Relaxed structures: Cd0.25Mg0.75S/ZnSe on GaAs(001)

Each layer is strained to the substrate's lattice, and an alloy is one quasirandom cell.

A superlattice of the two layers (Cd7Mg17S24Se24Zn24), relaxed in r2SCAN:
96
Lattice="7.9917 0 0 0 7.9917 0 0 0 34.2452" pbc="T T T"
Mg 4.025 0 0.731
Mg 4.027 3.994 0.738
Cd 7.955 7.987 0.723
Mg 7.961 3.993 0.751
S 2.056 0.004 2.144
S 1.999 3.995 2.088
S 5.992 3.993 2.202
S 5.928 0.007 2.255
Mg 5.988 2.01 3.647
Mg 5.99 5.986 3.631
Cd 2.003 2.015 3.666
Cd 2.006 5.979 3.66
S 4.063 2.004 5.141
S 7.926 2.002 5.129
S 4.071 5.989 5.123
S 7.922 5.995 5.11
Mg 4.017 4.004 6.521
Mg 7.967 4.006 6.521
Mg 4.017 7.985 6.52
Mg 7.972 7.987 6.52
S 5.988 3.997 7.949
S 2.001 4.064 7.878
S 2 7.932 7.891
S 5.994 7.99 7.957
Mg 5.985 2.002 9.343
Cd 2.017 2.009 9.369
Mg 2.01 5.991 9.371
Mg 5.981 5.989 9.354
S 7.981 5.925 10.739
S 4.075 1.998 10.85
S 7.921 2.058 10.797
S 4.006 5.993 10.793
Mg 4.035 4.01 12.23
Mg 7.956 4.008 12.242
Mg 4.032 7.977 12.222
Cd 7.949 7.969 12.234
S 2.001 3.999 13.564
S 2.059 7.988 13.624
S 5.993 4.006 13.705
S 5.923 7.983 13.762
Cd 2.005 2.018 15.137
Mg 5.987 2.012 15.13
Cd 2.007 5.973 15.146
Mg 5.987 5.981 15.147
S 4.056 2.006 16.619
S 7.934 2.001 16.601
S 4.054 5.985 16.629
S 7.937 5.99 16.609
Zn 4.011 0.002 17.871
Zn 7.979 0.001 17.864
Zn 4.011 3.993 17.886
Zn 7.978 3.992 17.872
Se 1.997 0.002 19.261
Se 5.997 0.001 19.298
Se 1.995 3.995 19.269
Se 5.999 3.995 19.308
Zn 1.997 1.997 20.681
Zn 5.996 1.996 20.703
Zn 1.997 5.996 20.679
Zn 5.996 5.997 20.701
Se 0.007 1.997 22.104
Se 3.991 1.998 22.102
Se 0.007 5.995 22.103
Se 3.99 5.995 22.101
Zn 0.003 0 23.514
Zn 3.993 0 23.513
Zn 0.003 3.996 23.513
Zn 3.993 3.996 23.512
Se 1.998 0 24.926
Se 5.995 0 24.921
Se 1.998 3.996 24.927
Se 5.994 3.996 24.923
Zn 1.996 1.997 26.336
Zn 5.995 1.997 26.335
Zn 1.996 5.995 26.336
Zn 5.995 5.995 26.335
Se 0.001 1.995 27.749
Se 3.995 1.993 27.742
Se 0.001 5.995 27.749
Se 3.995 5.997 27.742
Zn 3.992 3.995 29.141
Zn 3.993 -0.001 29.159
Zn 0.002 3.995 29.155
Zn 0.002 7.991 29.165
Se 5.984 3.994 30.55
Se 2.006 3.994 30.564
Se 2.001 7.99 30.583
Se 5.99 7.991 30.569
Zn 2.012 2.004 31.989
Zn 5.977 2.004 31.971
Zn 2.014 5.984 31.987
Zn 5.976 5.984 31.968
Se 4.004 1.999 33.414
Se 7.981 2.058 33.363
Se 7.981 5.927 33.361
Se 4.005 5.992 33.416
